Relaxed structures from a DFT study of Ta on Ga's site in GaAl7N8 (Cm)

They can include metastable forms and reference structures, such as a clean host or a free molecule. Learned potentials proposed many of the starting structures, and made any amorphous part.

A periodic cell (Al28Ga3N32Ta, charge +2), relaxed in r2SCAN:
64
Lattice="-5.0094 -6.2314 -5.3961 5.0094 -6.2314 5.3961 -5.0098 -6.2314 5.3975" pbc="T T T"
Al -5.018 -7.807 -2.632
N -4.377 -9.357 -1.835
Al -2.487 -9.347 -1.803
N -4.414 -6.23 -1.813
Al -2.505 -6.23 -1.801
Al -2.487 -3.112 -1.801
N -6.958 -12.461 0.001
Al -5.014 -12.461 0.002
N -6.965 -9.341 -0.004
Ga -5.011 -9.347 -0.009
N -1.898 -9.348 0.001
Al -5.003 -6.23 -0.003
N -1.952 -6.23 -0.006
Ga -0.004 -6.23 -0.003
N -1.897 -3.11 0.002
Al -7.442 -10.879 0.922
N -4.404 -10.939 0.92
Al -2.531 -10.852 0.933
N 0.622 -10.846 0.931
N -4.39 -7.759 0.903
Al -2.499 -7.783 0.896
N 0.62 -7.809 0.928
Al -2.498 -4.676 0.896
N 0.621 -4.651 0.928
N 0.624 -1.615 0.932
Al -5.019 -7.837 2.647
N -6.903 -14.018 2.707
Al -5.001 -14.006 2.708
N -1.895 -14.023 2.7
N -6.904 -10.904 2.706
Al -5.003 -10.916 2.708
N -1.895 -10.898 2.7
N -1.898 -7.796 2.694
Al 0.004 -7.791 2.698
N -1.898 -4.663 2.694
Al 0.004 -4.668 2.698
Al -0.009 -10.883 2.765
N -4.376 -6.23 3.524
Al 2.469 -6.229 3.535
N -4.416 -15.579 3.594
Al -2.511 -15.579 3.592
N -4.381 -12.461 3.563
Al -2.491 -12.461 3.603
N -4.416 -9.343 3.595
Al -2.511 -9.342 3.593
N 0.632 -9.334 3.561
Al -2.419 -6.23 3.56
N 0.584 -6.23 3.603
Al -5.016 -15.509 5.378
N -1.895 -12.462 5.396
Al -5.016 -9.414 5.378
N -1.954 -9.351 5.392
Ga 0 -9.344 5.387
Ta -4.959 -6.231 5.391
N 3.094 -6.227 5.393
Al -2.499 -14.008 6.293
Al -2.499 -10.915 6.292
N 0.62 -10.933 6.299
Al -2.431 -7.814 6.318
N 0.607 -7.751 6.316
Al 2.481 -7.836 6.329
Al -0.009 -10.855 8.043
N -1.894 -14.013 8.096
N -1.893 -10.909 8.096

A periodic cell (Al28Ga3N32Ta, charge -2, atomic moments summing to 1.2 μB), relaxed in r2SCAN:
64
Lattice="-5.0094 -6.2314 -5.3961 5.0094 -6.2314 5.3961 -5.0098 -6.2314 5.3975" pbc="T T T"
Al -5.002 -7.794 -2.668
Al -7.514 -9.371 -1.819
Al -2.506 -9.361 -1.787
N -4.386 -9.347 -1.802
Al -2.533 -6.253 -1.778
Al -2.528 -3.15 -1.801
N -4.431 -6.245 -1.743
N -6.873 -12.472 0.014
N -6.978 -9.379 -0.026
Al -0.029 -9.429 -0.012
Ga -5.031 -9.345 0.027
N -1.944 -9.346 0.019
N -1.993 -6.246 0.022
Ga -0.035 -6.213 -0.009
N -1.967 -3.145 0.007
N -2.122 -12.459 0.073
Al -7.514 -10.918 0.93
N -4.423 -10.935 0.93
Al -2.528 -10.898 0.932
Al -2.543 -7.802 0.946
N 0.568 -7.83 0.854
Al -2.527 -4.683 0.925
N 0.576 -4.594 0.853
N 0.653 -10.821 1.027
N -4.449 -7.776 0.988
N 0.678 -1.606 1.027
N -6.896 -14.026 2.738
Al -5.008 -14.028 2.714
N -1.895 -14.038 2.709
N -6.905 -10.948 2.73
Al -5.009 -10.943 2.701
N -1.888 -10.918 2.715
Al 0.003 -10.922 2.728
N -1.826 -7.835 2.691
Al 0.064 -7.824 2.664
N -1.818 -4.643 2.674
Al 0.063 -4.647 2.658
Al -5.125 -7.832 2.844
N -4.089 -6.183 3.328
N -4.366 -9.444 3.548
N -4.4 -15.562 3.581
N -4.386 -12.485 3.556
Al -2.493 -12.474 3.587
Al -2.499 -9.361 3.585
N 0.604 -9.366 3.592
Al 2.594 -6.285 3.601
Al -2.281 -6.232 3.556
N 0.592 -6.238 3.559
Ta -4.998 -6.277 5.028
Al -5.059 -9.175 5.308
N -1.93 -12.471 5.391
Ga -0.018 -9.356 5.408
N -1.96 -9.338 5.389
Al 0.071 -6.239 5.387
Al -0.02 -12.48 5.454
Al -2.564 -14.052 6.238
Al -2.556 -10.896 6.26
N 0.578 -10.931 6.333
Al -2.481 -7.793 6.334
N 0.589 -7.779 6.337
Al 2.488 -7.811 6.307
N -2.042 -14.113 7.999
N -1.967 -10.889 8.042
Al -0.046 -10.895 8.125

A periodic cell (Al28Ga3N32Ta, charge -2, atomic moments summing to 2.3 μB), relaxed in r2SCAN:
64
Lattice="-5.0094 -6.2314 -5.3961 5.0094 -6.2314 5.3961 -5.0098 -6.2314 5.3975" pbc="T T T"
Al -4.995 -7.802 -2.668
Al -7.513 -9.364 -1.816
N -4.388 -9.361 -1.811
Al -2.503 -9.356 -1.799
N -4.427 -6.241 -1.752
Al -2.525 -6.242 -1.783
Al -2.502 -3.126 -1.799
N -2.242 -12.472 0.047
N -6.968 -9.369 -0.02
Ga -5.026 -9.35 0.012
N -1.945 -9.339 0.008
N -1.98 -6.241 0.016
Ga -0.022 -6.241 -0.006
N -1.945 -3.144 0.009
Al -7.485 -10.922 0.924
N -4.436 -10.923 0.943
Al -2.536 -10.891 0.91
N 0.587 -7.854 0.866
N -4.427 -7.783 0.937
Al -2.531 -7.8 0.924
Al -2.531 -4.683 0.924
N 0.587 -4.628 0.866
N 0.694 -10.833 1.035
N 0.694 -1.649 1.035
N -6.895 -14.015 2.733
Al -5.007 -14.027 2.716
N -1.889 -14.034 2.703
N -6.895 -10.93 2.733
Al -5.008 -10.919 2.716
N -1.889 -10.911 2.703
Al 0.015 -10.912 2.728
N -1.842 -7.832 2.682
Al 0.039 -7.822 2.662
N -1.842 -4.651 2.682
Al 0.04 -4.66 2.662
Al -5.041 -7.787 2.775
N -4.165 -6.241 3.304
N 0.583 -6.241 3.544
N -4.387 -15.557 3.574
N -4.381 -12.473 3.555
Al -2.487 -12.473 3.583
N -4.387 -9.389 3.574
Al -2.504 -9.351 3.58
N 0.622 -9.353 3.585
Al -2.365 -6.241 3.555
Al 2.538 -6.241 3.587
Al -5.033 -15.702 5.367
N -1.923 -12.472 5.389
Al -0.011 -12.472 5.445
Ga -0.017 -9.362 5.407
N -1.959 -9.345 5.376
Al -5.033 -9.243 5.367
N -1.861 -6.241 5.395
Al 0.081 -6.241 5.384
Al -2.539 -14.047 6.262
Al -2.539 -10.898 6.262
N 0.582 -10.93 6.333
Al -2.475 -7.792 6.32
N 0.573 -7.79 6.339
Al 2.473 -7.822 6.306
N -1.96 -14.062 8.039
N -1.96 -10.883 8.039
Al -0.031 -10.927 8.171
Ta -0.105 -12.473 10.578

A periodic cell (Al28Ga3N32Ta, charge -4), relaxed in r2SCAN:
64
Lattice="-5.0094 -6.2314 -5.3961 5.0094 -6.2314 5.3961 -5.0098 -6.2314 5.3975" pbc="T T T"
Al -4.988 -7.76 -2.661
Al -7.496 -9.356 -1.83
N -4.403 -9.3 -1.773
Al -2.529 -9.304 -1.783
Al -2.531 -6.22 -1.757
N -4.431 -6.22 -1.702
Al -4.833 -12.451 -0.009
N -6.968 -9.373 -0.03
N -1.983 -9.298 0.028
N -2.006 -6.221 0.041
Ga -0.044 -6.221 -0.007
N -1.985 -3.144 0.03
N -6.757 -12.451 0.067
N -2.185 -12.449 0.087
Ga -5.027 -9.307 0.055
N 0.546 -7.871 0.805
N 0.544 -4.57 0.807
Al -7.476 -10.919 0.941
N -4.404 -10.895 0.947
Al -2.51 -10.87 0.918
Al -2.543 -7.768 0.98
N -4.456 -7.736 1.021
Al -2.544 -4.675 0.98
N 0.706 -10.854 1.059
N 0.71 -1.591 1.06
Al 0.133 -7.829 2.644
Al 0.129 -4.615 2.645
Al -4.993 -13.998 2.712
N -1.871 -14.007 2.711
Al -4.994 -10.902 2.713
N -1.872 -10.895 2.712
Al 0.02 -10.912 2.737
N -1.753 -7.83 2.684
N -1.76 -4.616 2.687
N -6.883 -13.976 2.755
N -6.883 -10.926 2.755
Al -5.155 -7.738 2.885
N -3.901 -6.246 3.412
N -4.348 -15.5 3.53
N -4.349 -9.401 3.534
N 0.608 -6.221 3.54
N -4.377 -12.451 3.552
Al -2.488 -12.451 3.579
N 0.61 -9.374 3.625
Al 2.483 -9.367 3.614
Al -2.487 -9.314 3.568
Al -2.132 -6.224 3.607
Al 2.75 -6.22 3.569
Ta -5.002 -6.224 4.959
Al -5.068 -15.817 5.282
Al -5.07 -9.089 5.286
N -1.948 -12.451 5.391
N -1.956 -9.299 5.367
Al -0.037 -12.453 5.498
Ga -0.014 -9.366 5.454
Al -2.598 -14.06 6.219
Al -2.599 -10.843 6.22
Al -2.465 -7.753 6.337
N 0.606 -7.775 6.342
Al 2.502 -7.799 6.311
N 0.553 -10.94 6.423
N -2.104 -14.138 7.974
N -2.107 -10.765 7.974
Al -0.151 -10.93 8.283

A periodic cell (Al28Ga3N32Ta, charge -3, atomic moments summing to 0.5 μB), relaxed in r2SCAN:
64
Lattice="-5.0094 -6.2314 -5.3961 5.0094 -6.2314 5.3961 -5.0098 -6.2314 5.3975" pbc="T T T"
Al -5.003 -7.789 -2.676
Al -7.522 -9.389 -1.827
N -4.401 -9.327 -1.785
Al -2.526 -9.334 -1.794
Al -2.539 -6.248 -1.774
Al -2.541 -3.162 -1.799
N -4.439 -6.243 -1.735
N -6.792 -12.472 0.048
Al -0.036 -9.466 -0.031
N -6.986 -9.39 -0.034
Ga -5.041 -9.332 0.042
N -1.956 -9.337 0.018
N -2.006 -6.247 0.024
Ga -0.046 -6.215 -0.011
N -1.985 -3.16 0.011
N -2.154 -12.462 0.095
N 0.554 -7.849 0.83
N 0.552 -4.585 0.822
Al -7.506 -10.937 0.926
N -4.416 -10.921 0.938
Al -2.529 -10.891 0.931
N 0.661 -10.857 1.008
N -4.455 -7.758 1.005
Al -2.547 -7.794 0.961
Al -2.538 -4.693 0.951
N 0.686 -1.591 1.03
Al 0.1 -4.639 2.648
N -6.894 -14.008 2.743
Al -5.009 -14.043 2.716
N -1.896 -14.044 2.712
N -6.904 -10.954 2.734
Al -5.011 -10.936 2.704
N -1.886 -10.918 2.713
Al 0.006 -10.931 2.712
N -1.79 -7.84 2.685
Al 0.101 -7.83 2.659
N -1.784 -4.639 2.676
Al -5.151 -7.777 2.874
N -3.97 -6.187 3.4
N -4.389 -12.489 3.549
N -4.366 -9.432 3.533
N 0.614 -6.237 3.546
N -4.407 -15.582 3.571
Al -2.497 -12.477 3.581
N 0.593 -9.388 3.601
Al -2.501 -9.346 3.571
Al 2.702 -6.259 3.573
Al -2.191 -6.235 3.594
Al -5.073 -9.118 5.287
N -1.947 -12.47 5.39
Ga -0.028 -9.377 5.426
N -1.968 -9.32 5.369
Al 0.14 -6.243 5.386
Al -0.036 -12.478 5.463
Al -2.581 -14.066 6.229
Al -2.589 -10.868 6.233
Al -2.48 -7.775 6.331
N 0.598 -7.799 6.344
Al 2.49 -7.823 6.31
N 0.561 -10.955 6.371
N -2.083 -14.154 7.982
N -2.048 -10.813 7.995
Al -0.112 -10.98 8.182
Ta -0.05 -12.5 10.361

A periodic cell (Al28Ga3N32Ta, charge -3, atomic moments summing to 1.7 μB), relaxed in r2SCAN:
64
Lattice="-5.0094 -6.2314 -5.3961 5.0094 -6.2314 5.3961 -5.0098 -6.2314 5.3975" pbc="T T T"
Al -4.998 -7.803 -2.68
Al -7.52 -9.386 -1.828
N -4.395 -9.34 -1.799
Al -2.517 -9.338 -1.808
N -4.436 -6.242 -1.758
Al -2.532 -6.243 -1.784
Al -2.519 -3.147 -1.809
N -6.777 -12.472 0.03
Al -0.036 -9.472 -0.036
N -6.972 -9.379 -0.042
Ga -5.036 -9.325 0.029
N -1.96 -9.32 0.005
N -1.993 -6.241 0.014
Ga -0.038 -6.241 -0.019
N -1.96 -3.162 0.005
Al -0.036 -3.009 -0.037
N -2.358 -12.473 0.077
N 0.571 -7.853 0.841
N 0.573 -4.628 0.842
Al -7.468 -10.935 0.913
Al -2.539 -10.876 0.909
Al -2.543 -7.786 0.946
Al -2.542 -4.696 0.944
N -4.435 -10.887 0.956
N 0.704 -10.832 1.019
N -4.444 -7.755 0.971
N 0.703 -1.645 1.018
N -6.899 -14.004 2.733
Al -5.014 -14.046 2.717
N -1.892 -14.041 2.702
N -6.9 -10.943 2.734
Al -5.014 -10.898 2.716
N -1.892 -10.904 2.701
Al 0.012 -10.912 2.716
N -1.798 -7.838 2.673
Al 0.083 -7.826 2.66
Al 0.083 -4.657 2.66
N -1.797 -4.643 2.672
Al -5.095 -7.697 2.843
N -4.016 -6.237 3.399
N -4.388 -12.472 3.541
N 0.606 -6.242 3.53
N -4.4 -15.58 3.575
Al -2.494 -12.472 3.569
N -4.4 -9.364 3.575
N 0.612 -9.374 3.599
Al -2.512 -9.328 3.569
Al -2.247 -6.24 3.59
Al 2.663 -6.246 3.563
N -1.937 -12.473 5.376
Al -0.025 -12.473 5.446
Ga -0.027 -9.389 5.425
N -1.963 -9.335 5.356
Al 0.192 -6.241 5.393
Al -2.562 -14.066 6.234
Al -2.56 -10.881 6.236
Al -2.457 -7.778 6.309
Al 2.469 -7.839 6.306
N 0.566 -10.958 6.366
N 0.575 -7.827 6.352
N -2.031 -14.134 7.985
N -2.024 -10.816 7.989
Al -0.08 -11.012 8.236
Ta -0.173 -12.474 10.559

A periodic cell (Al28Ga3N32Ta, charge -3, atomic moments summing to 2.7 μB), relaxed in r2SCAN:
64
Lattice="-5.0094 -6.2314 -5.3961 5.0094 -6.2314 5.3961 -5.0098 -6.2314 5.3975" pbc="T T T"
Al -5.025 -7.727 -2.771
Al -7.524 -9.377 -1.797
N -4.401 -9.326 -1.85
Al -2.516 -9.338 -1.812
Al -2.514 -6.242 -1.787
Al -2.516 -3.144 -1.813
N -4.407 -6.241 -1.746
Al -0.03 -9.476 -0.024
N -6.934 -9.357 -0.023
Ga -5.002 -9.319 -0.007
N -1.961 -9.304 0
N -1.972 -6.241 0.017
Ga -0.02 -6.241 -0.005
N -1.961 -3.178 0
Al -0.03 -3.007 -0.024
Al -7.407 -10.934 0.904
Al -2.504 -10.887 0.91
N 0.587 -7.857 0.86
Al -2.538 -7.785 0.932
Al -2.538 -4.697 0.932
N 0.587 -4.626 0.86
N -4.426 -10.875 0.954
N 0.796 -10.801 0.977
N -4.427 -7.754 0.962
N 0.796 -1.682 0.977
Al -0.015 -10.987 2.625
N -1.933 -14.056 2.736
N -6.873 -14.012 2.733
Al -4.992 -14.045 2.718
N -6.872 -10.934 2.733
Al -4.992 -10.9 2.718
N -1.933 -10.889 2.735
N -1.862 -7.823 2.69
Al 0.018 -7.836 2.653
N -1.862 -4.659 2.69
Al 0.019 -4.646 2.653
Al -5.039 -7.756 2.807
N 0.608 -9.388 3.546
N -4.193 -6.241 3.459
N 0.558 -6.241 3.48
Al 2.49 -6.241 3.538
N -4.402 -15.584 3.592
N -4.385 -12.473 3.555
Al -2.495 -12.473 3.586
N -4.402 -9.361 3.592
Al -2.515 -9.337 3.599
Al -2.377 -6.241 3.608
N -1.927 -12.472 5.395
Al -0.013 -12.473 5.434
N -1.924 -9.356 5.374
Ga 0.007 -9.395 5.389
N -1.748 -6.241 5.398
Al 0.234 -6.242 5.38
N 2.523 -6.241 5.372
Ta 4.707 -6.241 5.389
Al -2.535 -14.057 6.26
Al -2.535 -10.887 6.26
Al -2.398 -7.78 6.3
Al 2.505 -7.826 6.306
N 0.582 -10.96 6.358
N 0.584 -7.839 6.351
N -1.955 -14.062 8.039
N -1.955 -10.883 8.039
Al -0.03 -10.958 8.203

A periodic cell (Al28Ga3N32Ta, charge -1, atomic moments summing to 1.7 μB), relaxed in r2SCAN:
64
Lattice="-5.0094 -6.2314 -5.3961 5.0094 -6.2314 5.3961 -5.0098 -6.2314 5.3975" pbc="T T T"
Al -5.002 -7.789 -2.672
Al -7.511 -9.352 -1.804
N -4.381 -9.346 -1.815
Al -2.497 -9.343 -1.793
N -4.421 -6.23 -1.767
Al -2.521 -6.23 -1.785
Al -2.497 -3.116 -1.793
N -6.902 -12.461 0.004
Al -4.959 -12.462 0.001
N -6.968 -9.358 -0.005
Al -0.02 -9.41 -0.014
Ga -5.02 -9.348 0.007
N -1.93 -9.34 0.012
N -1.973 -6.23 0.015
Ga -0.016 -6.23 -0.003
N -1.93 -3.12 0.011
Al -0.02 -3.049 -0.015
N -2.094 -12.462 0.074
Al -7.499 -10.903 0.934
N -4.419 -10.925 0.94
Al -2.521 -10.889 0.929
N -4.413 -7.771 0.929
Al -2.514 -7.793 0.918
N 0.599 -7.832 0.882
Al -2.514 -4.666 0.917
N 0.599 -4.628 0.882
N 0.653 -10.832 1.002
N 0.653 -1.628 1.003
N -6.897 -14.007 2.729
Al -5.005 -14.012 2.715
N -1.892 -14.027 2.718
N -6.897 -10.915 2.729
Al -5.004 -10.911 2.715
N -1.892 -10.896 2.718
Al 0.008 -10.903 2.724
Al -5.046 -7.807 2.717
N -1.839 -7.819 2.684
Al 0.049 -7.808 2.675
Al 0.049 -4.651 2.675
N -1.839 -4.64 2.684
N -4.161 -6.228 3.33
Al -2.323 -6.229 3.547
N -4.397 -15.558 3.583
N -4.38 -12.461 3.561
Al -2.485 -12.461 3.593
N -4.396 -9.365 3.583
Al -2.502 -9.339 3.592
N 0.628 -9.345 3.581
N 0.597 -6.23 3.574
Al 2.556 -6.23 3.616
Ta -4.986 -6.23 5.1
N -1.91 -12.461 5.396
Al -0.002 -12.461 5.427
N -1.959 -9.333 5.391
Ga -0.011 -9.343 5.402
Al -2.528 -14.026 6.273
Al -2.528 -10.896 6.273
N 0.597 -10.92 6.324
Al -2.49 -7.789 6.33
N 0.591 -7.767 6.336
Al 2.488 -7.803 6.325
N -1.945 -14.041 8.056
N -1.945 -10.881 8.057
Al -0.036 -10.884 8.111

A periodic cell (Al28Ga3N32Ta, charge +1, atomic moments summing to 0.7 μB), relaxed in r2SCAN:
64
Lattice="-5.0094 -6.2314 -5.3961 5.0094 -6.2314 5.3961 -5.0098 -6.2314 5.3975" pbc="T T T"
Al -5.021 -7.818 -2.653
N -4.378 -9.36 -1.832
Al -2.488 -9.353 -1.799
N -4.42 -6.23 -1.827
Al -2.512 -6.23 -1.808
Al -2.488 -3.106 -1.799
N -6.992 -12.461 0.003
N -1.92 -12.462 0.02
N -6.96 -9.335 -0.005
Ga -5.009 -9.348 -0.007
N -1.909 -9.348 0.002
Al -5.002 -6.229 -0.007
N -1.962 -6.23 -0.008
Ga -0.009 -6.23 -0.008
N -1.909 -3.112 0.002
Ta -9.862 -12.466 0.05
Al -7.468 -10.863 0.931
N -4.409 -10.939 0.919
Al -2.514 -10.893 0.919
N 0.629 -10.77 0.94
N -4.393 -7.759 0.9
Al -2.504 -7.789 0.898
N 0.62 -7.798 0.918
Al -2.504 -4.671 0.898
N 0.62 -4.662 0.918
N 0.627 -1.691 0.944
N -6.901 -14.02 2.711
Al -5.001 -14.013 2.704
N -1.901 -14.029 2.704
N -6.901 -10.903 2.711
Al -5.001 -10.909 2.704
N -1.9 -10.893 2.704
Al -0.011 -10.873 2.739
Al -5.018 -7.799 2.661
N -1.887 -7.8 2.69
Al 0.012 -7.786 2.694
N -1.886 -4.659 2.69
Al 0.012 -4.673 2.695
N -4.349 -6.227 3.478
Al -2.446 -6.23 3.543
N -4.42 -15.582 3.59
Al -2.514 -15.582 3.592
N -4.382 -12.461 3.557
Al -2.488 -12.461 3.596
N -4.42 -9.339 3.591
Al -2.514 -9.34 3.592
N 0.631 -9.331 3.563
N 0.587 -6.23 3.602
Al 2.501 -6.231 3.594
Al -5.025 -15.508 5.379
N -1.894 -12.461 5.391
Al -5.026 -9.416 5.379
N -1.951 -9.355 5.391
Ga 0.001 -9.343 5.387
Al -0.011 -6.229 5.395
Al -2.499 -14.004 6.295
Al -2.499 -10.918 6.296
N 0.616 -10.931 6.296
Al -2.456 -7.828 6.328
N 0.6 -7.752 6.315
Al 2.493 -7.8 6.315
N -1.899 -14.011 8.096
N -1.9 -10.912 8.097
Al -0.01 -10.889 8.057

A periodic cell (Al28Ga3N32Ta, charge -1, atomic moments summing to 1.8 μB), relaxed in r2SCAN:
64
Lattice="-5.0094 -6.2314 -5.3961 5.0094 -6.2314 5.3961 -5.0098 -6.2314 5.3975" pbc="T T T"
Al -5.017 -7.808 -2.599
N -4.376 -9.355 -1.763
Al -2.49 -9.331 -1.774
N -4.423 -6.216 -1.762
Al -2.52 -6.221 -1.782
Al -2.488 -3.096 -1.787
N -6.979 -12.451 0.009
Al -5.014 -12.452 0.003
N -1.992 -12.428 0.027
N -6.97 -9.334 0.011
Ga -5.017 -9.346 0.048
N -1.909 -9.326 0.026
Al -0.007 -9.314 0.022
N -1.971 -6.22 0.02
Ga -0.014 -6.203 0.008
N -1.921 -3.106 0.012
Al -7.527 -10.87 0.94
N -4.41 -10.944 0.939
Al -2.502 -10.891 0.927
Al -2.523 -7.781 0.929
N 0.616 -7.785 0.913
Al -2.501 -4.646 0.915
N 0.607 -4.624 0.901
N 0.621 -10.771 0.99
N -4.413 -7.763 0.952
N 0.685 -1.748 1.132
N -6.879 -14 2.744
Al -4.992 -14.001 2.721
N -1.905 -14.012 2.729
N -6.907 -10.904 2.725
Al -5.006 -10.922 2.71
N -1.892 -10.889 2.724
Al -0.001 -10.88 2.732
N -1.867 -7.793 2.702
Al 0.025 -7.775 2.693
N -1.856 -4.627 2.697
Al 0.032 -4.634 2.691
Al -5.018 -7.773 2.79
N -4.279 -6.131 3.309
Al -2.441 -6.208 3.538
N -4.418 -15.559 3.609
Al -2.513 -15.571 3.606
N -4.378 -12.459 3.576
Al -2.486 -12.445 3.613
N -4.389 -9.401 3.568
Al -2.511 -9.331 3.603
N 0.631 -9.317 3.567
N 0.585 -6.211 3.594
Al 2.515 -6.221 3.622
Ta -4.819 -6.348 5.298
N -1.899 -12.445 5.414
Al 0.009 -12.449 5.442
Al -5.013 -9.263 5.373
N -1.938 -9.339 5.399
Ga 0.005 -9.311 5.383
Al -2.504 -13.999 6.306
Al -2.519 -10.889 6.302
N 0.616 -10.884 6.284
Al 2.528 -7.764 6.304
N 0.609 -7.738 6.334
Al -2.489 -7.818 6.352
Al -0.01 -10.839 8.041
N -1.924 -14.007 8.093
N -1.908 -10.883 8.101

A periodic cell (Al28Ga3N32Ta, charge -2, atomic moments summing to 2.3 μB), relaxed in r2SCAN:
64
Lattice="-5.0094 -6.2314 -5.3961 5.0094 -6.2314 5.3961 -5.0098 -6.2314 5.3975" pbc="T T T"
Al -5.033 -7.716 -2.714
N -4.398 -9.314 -1.801
Al -2.507 -9.319 -1.783
Al -2.51 -6.221 -1.774
N -4.395 -6.218 -1.726
N -6.863 -12.45 0.018
Al -4.917 -12.441 0
N -2.265 -12.39 -0.034
N -6.959 -9.324 0.008
Ga -5.022 -9.302 0.024
N -1.915 -9.318 0.026
Al 0.002 -9.317 0.009
N -1.965 -6.227 0.03
Ga -0.017 -6.196 0.008
N -1.962 -3.155 0.003
Al -0.03 -3.017 -0.016
Ta -0.124 -0.163 0.108
Al -7.483 -10.888 0.916
Al -2.539 -10.868 0.934
N 0.697 -10.744 0.926
Al -2.532 -7.775 0.941
N 0.604 -7.781 0.906
Al -2.522 -4.67 0.928
N 0.595 -4.613 0.901
N -4.439 -10.885 0.952
N -4.421 -7.737 0.984
N 0.825 -1.772 1.068
Al -0.018 -10.972 2.632
Al -4.974 -14.001 2.718
N -6.902 -10.906 2.725
Al -5.01 -10.884 2.721
N -1.925 -10.877 2.725
N -1.895 -7.782 2.716
Al -0.004 -7.791 2.686
N -1.884 -4.635 2.707
Al 0.003 -4.618 2.687
N -6.854 -13.996 2.756
N -1.949 -14.03 2.76
Al -5.038 -7.738 2.833
N 0.604 -9.357 3.531
N 0.546 -6.21 3.544
N -4.303 -6.142 3.477
N -4.425 -15.557 3.607
Al -2.526 -15.577 3.618
N -4.385 -12.439 3.572
Al -2.494 -12.444 3.607
N -4.394 -9.359 3.594
Al -2.509 -9.329 3.613
Al 2.49 -9.345 3.595
Al -2.455 -6.201 3.606
Al 2.453 -6.217 3.564
N -1.913 -12.439 5.415
Al -0.001 -12.449 5.443
N -1.905 -9.345 5.391
Ga 0.03 -9.346 5.37
Al -2.516 -14.005 6.297
Al -2.523 -10.869 6.295
N 0.602 -10.914 6.327
Al -2.384 -7.796 6.339
N 0.608 -7.767 6.333
Al 2.549 -7.767 6.301
N -1.946 -14.011 8.084
N -1.913 -10.878 8.092
Al -0.001 -10.873 8.098

A periodic cell (Al56Ga7N64Ta, charge +2), relaxed in r2SCAN:
128
Lattice="-10.0192 -6.2314 0.0014 10.0192 -6.2314 -0.0014 -0.0004 -6.2314 10.7936" pbc="T T T"
N -1.904 -9.344 0.004
N -6.96 -6.232 0.004
Al -5.002 -6.231 0.001
N 3.107 -6.231 0.001
Al 5.004 -6.231 -0.001
N -1.904 -3.12 0.004
Al -2.52 -10.856 0.936
N 0.623 -10.859 0.931
Al 2.582 -10.879 0.926
Al -7.438 -7.816 0.928
N -4.416 -7.758 0.925
Al -2.516 -7.781 0.913
N 0.614 -7.813 0.928
Al 2.509 -7.777 0.912
Al 7.499 -7.839 0.934
N 5.632 -7.75 0.92
N -4.416 -4.704 0.924
Al -2.516 -4.682 0.913
N 0.614 -4.65 0.929
Al 2.509 -4.686 0.912
N 5.632 -4.712 0.92
N 0.623 -1.604 0.932
N -1.89 -10.901 2.702
N 3.116 -10.908 2.71
Al 5.022 -10.904 2.714
N -6.904 -7.787 2.711
Al -4.998 -7.789 2.716
N -1.902 -7.794 2.698
Al -0.003 -7.784 2.707
N 3.114 -7.785 2.699
Al 5.01 -7.784 2.706
N 8.129 -7.794 2.701
N -1.902 -4.67 2.698
Al -0.003 -4.679 2.707
N 3.114 -4.678 2.699
Al 5.01 -4.678 2.706
Al -0.005 -14.039 2.769
Al -0.005 -10.887 2.768
Al -2.49 -12.463 3.608
N 0.597 -12.463 3.594
Al 2.507 -12.463 3.604
Al -7.486 -9.355 3.606
N -4.412 -9.352 3.597
Al 7.506 -9.356 3.602
Al -2.513 -9.339 3.603
N 0.635 -9.337 3.561
Al 2.533 -9.34 3.605
N 5.607 -9.342 3.596
N -4.382 -6.231 3.564
Al -2.487 -6.231 3.599
N 0.595 -6.232 3.595
Al 2.5 -6.231 3.594
N 5.642 -6.231 3.558
N 0.635 -3.126 3.562
Ga 0 -15.577 5.397
N -1.894 -12.463 5.4
Al 0.009 -12.463 5.409
N 3.056 -12.463 5.397
Ga 5.009 -12.462 5.399
N -6.904 -9.346 5.401
Al -4.999 -9.346 5.4
N -1.95 -9.349 5.397
Ga 0 -9.348 5.396
N 3.115 -9.348 5.4
Al 5.02 -9.348 5.399
N 8.069 -9.346 5.396
N -1.899 -6.231 5.399
Al 0.006 -6.231 5.389
N 3.058 -6.231 5.394
Ga 5.011 -6.231 5.395
Al -2.5 -14.016 6.302
N 0.618 -13.99 6.32
Al 2.513 -14.024 6.301
Al -7.499 -10.9 6.293
N -4.391 -10.872 6.318
Al -2.5 -10.909 6.302
N 0.618 -10.934 6.319
Al 2.513 -10.901 6.301
N 5.629 -10.874 6.323
Al 7.516 -10.907 6.29
N -4.39 -7.819 6.323
Al -2.503 -7.786 6.291
N 0.624 -7.755 6.31
Al 2.519 -7.794 6.292
N 5.628 -7.821 6.316
N 0.624 -4.707 6.31
Al -0.007 -17.09 8.049
Al -0.007 -7.837 8.048
N -1.899 -14.016 8.1
Al -0.001 -14.009 8.091
N 3.112 -14.022 8.098
N -6.904 -10.893 8.094
Al -4.997 -10.897 8.09
N -1.899 -10.911 8.1
Al -0.001 -10.917 8.091
N 3.112 -10.903 8.099
Al 5.008 -10.904 8.094
N 8.128 -10.907 8.097
Al -5.011 -7.791 8.095
N -1.892 -7.788 8.098
N 3.115 -7.802 8.093
Al 5.022 -7.798 8.089
Al 7.488 -12.463 8.933
N 0.637 -6.232 8.938
Al -2.495 -15.571 8.989
N 0.59 -15.58 8.996
Al 2.501 -15.571 8.984
Al -7.42 -12.463 8.959
N -4.436 -12.463 8.996
Al -2.523 -12.463 8.988
N 0.622 -12.463 8.961
Al 2.519 -12.463 8.993
N 5.612 -12.463 9
Al -2.495 -9.355 8.988
Al 2.501 -9.355 8.984
N 5.634 -9.352 8.956
N -4.385 -9.343 8.958
N 0.59 -9.346 8.996
N 3.05 -15.569 10.789
Ga 5.009 -15.571 10.785
Al -0.011 -15.514 10.776
Ta -9.956 -12.463 10.79
N -1.968 -12.463 10.79
Ga -0.015 -12.463 10.79
N 8.131 -12.463 10.791
Al -0.011 -9.413 10.777
N 3.05 -9.357 10.789
Ga 5.01 -9.354 10.785
